Relaxed structures: CdGeTeO6

One point defect at a time was put into CdGeTeO6: O vacancy; Cd interstitial; Te interstitial. The perfect cell has 27 atoms. Its lattice was held, and the atoms relaxed.

CdGeTeO6 (P312), relaxed in HSE06:
{"group": "P312", "cell": {"a": 5.038, "c": 4.91}, "sites": [["Cd", "1a", 0, 0, 0], ["Ge", "1d", "1/3", "2/3", 0.5], ["O", "6l", 0.0035, 0.3727, 0.7135], ["Te", "1f", "2/3", "1/3", 0.5]]}

A neutral O vacancy in CdGeTeO6 (P312), 27-atom cell, relaxed in HSE06:
26
Lattice="5.038 0 4.9103 -2.519 4.363 4.9103 -2.519 -4.363 4.9103" pbc="T T T"
O -0.954 -1.575 3.537
O 1.781 -0.017 3.464
Cd 4.9 0.002 4.945
Cd 0.246 0.014 5.055
O -1.609 -2.753 6.217
O -1.764 0.14 6.171
O 0.922 -1.679 6.299
O -1.533 2.769 6.296
O 3.107 -0.057 6.37
O 1.074 1.64 6.434
Ge -2.419 -1.281 7.044
Te -0.043 -2.95 7.335
Ge 2.473 -1.462 7.398
Te -2.524 1.534 7.368
Ge 0.053 2.868 7.386
Te 2.645 1.432 7.626
O -1.101 -1.668 8.324
O -3.119 -0.032 8.291
O 1.53 -2.777 8.408
O 1.704 -0.129 8.441
O -0.931 1.623 8.414
O 1.499 2.82 8.518
Cd -0.041 -0.059 9.844
O 1.027 -1.612 11.214
O -1.879 -0.046 11.226
O 0.909 1.631 11.252

A neutral O vacancy in CdGeTeO6 (P312), 27-atom cell, relaxed in PBEsol:
26
Lattice="5.0657 0 4.8558 -2.5328 4.387 4.8558 -2.5328 -4.387 4.8558" pbc="T T T"
O 1.789 -0.031 3.449
O -0.957 -1.566 3.527
Cd 4.947 -0.001 4.888
Cd 0.23 0.016 5.003
O -1.633 -2.772 6.132
O -1.778 0.134 6.075
O 0.934 -1.689 6.203
O -1.531 2.779 6.187
O 3.13 -0.059 6.273
O 1.08 1.65 6.332
Ge -2.439 -1.29 6.969
Te -0.042 -2.966 7.262
Ge 2.487 -1.466 7.316
Te -2.539 1.545 7.29
Ge 0.057 2.88 7.298
Te 2.668 1.442 7.546
O -3.146 -0.037 8.233
O 1.549 -2.79 8.347
O -1.113 -1.667 8.267
O -0.925 1.629 8.346
O 1.712 -0.132 8.371
O 1.508 2.837 8.447
Cd -0.047 -0.058 9.735
O 1.025 -1.614 11.064
O -1.888 -0.051 11.074
O 0.906 1.64 11.106

A neutral O vacancy in CdGeTeO6 (P312), 27-atom cell, relaxed in r2SCAN:
26
Lattice="5.0498 0 4.876 -2.5249 4.3733 4.876 -2.5249 -4.3733 4.876" pbc="T T T"
O 1.79 -0.027 3.449
O -0.958 -1.568 3.528
Cd 4.939 0.003 4.904
Cd 0.224 0.024 5.008
O -1.776 0.133 6.121
O -1.618 -2.757 6.167
O 0.925 -1.681 6.24
O -1.529 2.771 6.233
O 3.121 -0.057 6.311
O 1.077 1.643 6.374
Ge -2.43 -1.288 7.003
Te -0.04 -2.957 7.288
Ge 2.477 -1.461 7.34
Te -2.532 1.54 7.321
Ge 0.057 2.87 7.33
Te 2.66 1.434 7.581
O -1.107 -1.669 8.289
O -3.135 -0.033 8.258
O 1.542 -2.78 8.363
O 1.706 -0.133 8.391
O -0.927 1.626 8.369
O 1.502 2.825 8.471
Cd -0.05 -0.061 9.774
O 1.027 -1.613 11.129
O -1.883 -0.049 11.132
O 0.906 1.634 11.163

A neutral Cd interstitial in CdGeTeO6 (P312), 27-atom cell, relaxed in HSE06:
{"group": "R3", "cell": {"a": 8.726, "c": 14.731}, "sites": [["Cd", "3a", 0, 0, 0.6705], ["Cd", "9b", 0.0011, 0.3523, 0.6675], ["Ge", "9b", 0.0005, 0.6696, 0.5001], ["O", "9b", 0.079, 0.8634, 0.4122], ["O", "9b", 0.08, 0.8723, 0.0939], ["O", "9b", 0.0877, 0.883, 0.7784], ["O", "9b", 0.1752, 0.7762, 0.5822], ["O", "9b", 0.2047, 0.7453, 0.9052], ["O", "9b", 0.205, 0.101, 0.5538], ["Te", "3a", 0, 0, 0.1669], ["Te", "3a", 0, 0, 0.475], ["Te", "3a", 0, 0, 0.8745]]}

A neutral Cd interstitial in CdGeTeO6 (P312), 27-atom cell, relaxed in PBEsol:
{"group": "R3", "cell": {"a": 8.774, "c": 14.567}, "sites": [["Cd", "3a", 0, 0, 0.3491], ["Cd", "9b", 0.0015, 0.3477, 0.3473], ["Ge", "9b", 0.0015, 0.6668, 0.8449], ["O", "9b", 0.0794, 0.8612, 0.0886], ["O", "9b", 0.0798, 0.872, 0.7702], ["O", "9b", 0.0917, 0.8843, 0.4557], ["O", "9b", 0.1744, 0.7729, 0.2631], ["O", "9b", 0.2051, 0.7472, 0.5857], ["O", "9b", 0.2067, 0.1012, 0.2328], ["Te", "3a", 0, 0, 0.1517], ["Te", "3a", 0, 0, 0.5554], ["Te", "3a", 0, 0, 0.8459]]}

A neutral Cd interstitial in CdGeTeO6 (P312), 27-atom cell, relaxed in r2SCAN:
{"group": "R3", "cell": {"a": 8.747, "c": 14.628}, "sites": [["Cd", "3a", 0, 0, 0.6708], ["Cd", "9b", 0.0007, 0.3485, 0.6682], ["Ge", "9b", 0.002, 0.6671, 0.1664], ["O", "9b", 0.0783, 0.8614, 0.411], ["O", "9b", 0.0795, 0.8721, 0.0925], ["O", "9b", 0.0904, 0.8841, 0.7783], ["O", "9b", 0.1736, 0.7747, 0.583], ["O", "9b", 0.205, 0.7461, 0.9062], ["O", "9b", 0.2064, 0.1008, 0.5538], ["Te", "3a", 0, 0, 0.167], ["Te", "3a", 0, 0, 0.4739], ["Te", "3a", 0, 0, 0.8771]]}

A neutral Te interstitial in CdGeTeO6 (P312), 27-atom cell, relaxed in HSE06:
{"group": "R32", "cell": {"a": 8.726, "c": 14.731}, "sites": [["Cd", "9e", 0, 0.3125, 0.5], ["Ge", "9d", 0, 0.6582, 0], ["O", "18f", 0.0731, 0.8671, 0.5905], ["O", "18f", 0.0765, 0.5585, 0.5924], ["O", "18f", 0.1014, 0.8892, 0.267], ["Te", "6c", 0, 0, 0.0922], ["Te", "6c", 0, 0, 0.3364]]}

A neutral Te interstitial in CdGeTeO6 (P312), 27-atom cell, relaxed in PBEsol:
{"group": "R32", "cell": {"a": 8.774, "c": 14.567}, "sites": [["Cd", "9d", 0, 0.3131, 0], ["Ge", "9e", 0, 0.6592, 0.5], ["O", "18f", 0.0727, 0.8658, 0.0882], ["O", "18f", 0.0745, 0.5564, 0.091], ["O", "18f", 0.1017, 0.8888, 0.7654], ["Te", "6c", 0, 0, 0.1629], ["Te", "6c", 0, 0, 0.406]]}

A neutral Te interstitial in CdGeTeO6 (P312), 27-atom cell, relaxed in r2SCAN:
{"group": "R32", "cell": {"a": 8.747, "c": 14.628}, "sites": [["Cd", "9e", 0, 0.3129, 0.5], ["Ge", "9d", 0, 0.6583, 0], ["O", "18f", 0.0723, 0.8659, 0.5891], ["O", "18f", 0.0751, 0.5575, 0.5919], ["O", "18f", 0.102, 0.8894, 0.2666], ["Te", "6c", 0, 0, 0.0932], ["Te", "6c", 0, 0, 0.3371]]}
